Relaxed crystal structures

NiPSe3 (C2/m), relaxed in r2SCAN+rVV10:
{"group": "C2/m", "cell": {"a": 6.132, "b": 10.626, "c": 6.886, "beta": 106.75}, "sites": [["Ni", "4g", 0, 0.167, 0], ["P", "4i", 0.4456, 0, 0.8339], ["Se", "4i", 0.2284, 0, 0.2412], ["Se", "8j", 0.2465, 0.175, 0.7594]]}

NiPtSe2Br2 (P-3m1), relaxed in r2SCAN+rVV10:
{"group": "P-3m1", "cell": {"a": 3.678, "c": 11.771}, "sites": [["Ni", "1a", 0, 0, 0], ["Br", "2d", "1/3", "2/3", 0.1193], ["Pt", "1b", 0, 0, 0.5], ["Se", "2d", "1/3", "2/3", 0.6127]]}

Ni3W4S8Br6 (P312), relaxed in r2SCAN+rVV10:
{"group": "P312", "cell": {"a": 6.329, "c": 12.861}, "sites": [["Ni", "1a", 0, 0, 0], ["Ni", "1c", "1/3", "2/3", 0], ["Ni", "1e", "2/3", "1/3", 0], ["Br", "6l", 0.3343, 0.0009, 0.11], ["W", "1b", 0, 0, 0.5], ["W", "3k", 0.5001, 0.4999, 0.5], ["S", "2i", "2/3", "1/3", 0.378], ["S", "6l", 0.1673, 0.3334, 0.3785]]}

Ni4B9N9Br8 (P3m1), relaxed in r2SCAN+rVV10:
{"group": "P3m1", "cell": {"a": 7.465, "c": 9.595}, "sites": [["Ni", "1a", 0, 0, 0], ["Ni", "3d", 0.5001, 0.4999, -0.0006], ["Br", "1b", "1/3", "2/3", 0.1435], ["Br", "3d", 0.8331, 0.1669, 0.1443], ["Br", "1c", "2/3", "1/3", 0.8547], ["Br", "3d", 0.1663, 0.8337, 0.8551], ["B", "3d", 0.1111, 0.8889, 0.5015], ["B", "3d", 0.4444, 0.5556, 0.4964], ["B", "3d", 0.7778, 0.2222, 0.5007], ["N", "3d", 0.2222, 0.7778, 0.4956], ["N", "3d", 0.5555, 0.4445, 0.4993], ["N", "3d", 0.8889, 0.1111, 0.5036]]}

NiPtS2Br2 (P-3m1), relaxed in r2SCAN+rVV10:
{"group": "P-3m1", "cell": {"a": 3.578, "c": 11.473}, "sites": [["Ni", "1a", 0, 0, 0], ["Br", "2d", "1/3", "2/3", 0.1255], ["Pt", "1b", 0, 0, 0.5], ["S", "2d", "1/3", "2/3", 0.6059]]}

NiWSe2Cl2 (P3m1), relaxed in r2SCAN+rVV10:
{"group": "P3m1", "cell": {"a": 3.353, "c": 12.442}, "sites": [["Ni", "1a", 0, 0, 0], ["Cl", "1b", "1/3", "2/3", 0.109], ["Cl", "1c", "2/3", "1/3", 0.8909], ["W", "1b", "1/3", "2/3", 0.4991], ["Se", "1a", 0, 0, 0.3668], ["Se", "1a", 0, 0, 0.6314]]}

NiW2S4F2 (P-3m1), relaxed in r2SCAN:
{"group": "P-3m1", "cell": {"a": 3.161, "c": 17.444}, "sites": [["Ni", "1a", 0, 0, 0], ["F", "2d", "1/3", "2/3", 0.0523], ["S", "2d", "2/3", "1/3", 0.2224], ["W", "2d", "1/3", "2/3", 0.3122], ["S", "2d", "2/3", "1/3", 0.402]]}

NiW2Se4Cl2 (P-3m1), relaxed in r2SCAN+rVV10:
{"group": "P-3m1", "cell": {"a": 3.332, "c": 18.993}, "sites": [["Ni", "1a", 0, 0, 0], ["Cl", "2d", "1/3", "2/3", 0.0719], ["Se", "2d", "2/3", "1/3", 0.2406], ["W", "2d", "1/3", "2/3", 0.3276], ["Se", "2d", "2/3", "1/3", 0.4147]]}

NiPtS2Cl2 (P-3m1), relaxed in r2SCAN+rVV10:
{"group": "P-3m1", "cell": {"a": 3.504, "c": 11.159}, "sites": [["Ni", "1a", 0, 0, 0], ["Cl", "2d", "1/3", "2/3", 0.1163], ["Pt", "1b", 0, 0, 0.5], ["S", "2d", "1/3", "2/3", 0.6124]]}

Ni2WMoSe4Cl4 (P-6m2), relaxed in r2SCAN+rVV10:
{"group": "P-6m2", "cell": {"a": 3.355, "c": 24.823}, "sites": [["W", "1c", "1/3", "2/3", 0], ["Se", "2g", 0, 0, 0.0663], ["Cl", "2h", "1/3", "2/3", 0.1954], ["Ni", "2g", 0, 0, 0.2501], ["Cl", "2i", "2/3", "1/3", 0.3047], ["Se", "2g", 0, 0, 0.4339], ["Mo", "1f", "2/3", "1/3", 0.5]]}

NiPtS2Cl2 (R-3m), relaxed in r2SCAN+rVV10:
{"group": "R-3m", "cell": {"a": 3.5, "c": 33.822}, "sites": [["Ni", "3a", 0, 0, 0], ["Pt", "3b", 0, 0, 0.5], ["Cl", "6c", 0, 0, 0.3718], ["S", "6c", 0, 0, 0.1295]]}

NiPtS2Cl2 (P2/m), relaxed in r2SCAN+rVV10:
{"group": "P2/m", "cell": {"a": 5.952, "b": 3.55, "c": 5.656, "beta": 90.59}, "sites": [["Ni", "1a", 0, 0, 0], ["Pt", "1e", 0.5, 0.5, 0], ["S", "2m", 0.3307, 0, 0.2192], ["Cl", "2n", 0.8233, 0.5, 0.239]]}

NiPtS2Br2 (R-3m), relaxed in r2SCAN+rVV10:
{"group": "R-3m", "cell": {"a": 3.577, "c": 34.484}, "sites": [["Ni", "3a", 0, 0, 0], ["Pt", "3b", 0, 0, 0.5], ["Br", "6c", 0, 0, 0.2916], ["S", "6c", 0, 0, 0.1314]]}

NiPtS2Br2 (P-3m1), relaxed in r2SCAN+rVV10:
{"group": "P-3m1", "cell": {"a": 3.583, "c": 22.642}, "sites": [["Br", "2d", "2/3", "1/3", 0.0725], ["Ni", "2c", 0, 0, 0.1361], ["Br", "2d", "1/3", "2/3", 0.1995], ["S", "2d", "2/3", "1/3", 0.3355], ["Pt", "2c", 0, 0, 0.3892], ["S", "2d", "1/3", "2/3", 0.4423]]}

NiPtS2Br2 (P-3m1), relaxed in r2SCAN+rVV10:
{"group": "P-3m1", "cell": {"a": 3.585, "c": 33.774}, "sites": [["Ni", "1a", 0, 0, 0], ["Br", "2d", "1/3", "2/3", 0.0426], ["Br", "2d", "2/3", "1/3", 0.1392], ["Ni", "2c", 0, 0, 0.1819], ["Br", "2d", "1/3", "2/3", 0.2244], ["S", "2d", "2/3", "1/3", 0.3154], ["Pt", "2c", 0, 0, 0.3514], ["S", "2d", "1/3", "2/3", 0.387], ["S", "2d", "2/3", "1/3", 0.4642], ["Pt", "1b", 0, 0, 0.5]]}
